Relaxed surfaces of Sc5Ge2Te2 (Cmce)

Miller indices refer to the conventional cell with roughly a = 14.1 Å, b = 7.3 Å, c = 7.3 Å. A slab's termination, or an adsorbate's site, needn't be the most stable one. Unless it was free, the lattice is the bulk crystal's, which may come from another functional.

A (100) slab (8 Ge, 20 Sc and 8 Te atoms), relaxed in PBEsol:
36
Lattice="7.3004 0 0 0 7.3224 0 0 0 27.8028" pbc="T T F"
Te 0 0 7.387
Te 3.65 3.661 7.387
Sc 4.895 1.25 8.609
Sc 1.245 2.411 8.609
Sc 6.056 4.911 8.609
Sc 2.406 6.073 8.609
Ge 2.662 0.982 10.346
Ge 6.312 2.679 10.346
Ge 0.988 4.643 10.346
Ge 4.638 6.34 10.346
Sc 0 0 10.385
Sc 3.65 3.661 10.385
Sc 4.842 1.214 12.141
Sc 1.192 2.448 12.141
Sc 6.109 4.875 12.141
Sc 2.459 6.109 12.141
Te 0 0 13.28
Te 3.65 3.661 13.28
Te 3.65 0 14.523
Te 0 3.661 14.523
Sc 1.192 1.214 15.662
Sc 4.842 2.448 15.662
Sc 2.459 4.875 15.662
Sc 6.109 6.109 15.662
Sc 3.65 0 17.418
Sc 0 3.661 17.418
Ge 6.312 0.982 17.457
Ge 2.662 2.679 17.457
Ge 4.638 4.643 17.457
Ge 0.988 6.34 17.457
Sc 1.245 1.25 19.194
Sc 4.895 2.411 19.194
Sc 2.406 4.911 19.194
Sc 6.056 6.073 19.194
Te 3.65 0 20.416
Te 0 3.661 20.416
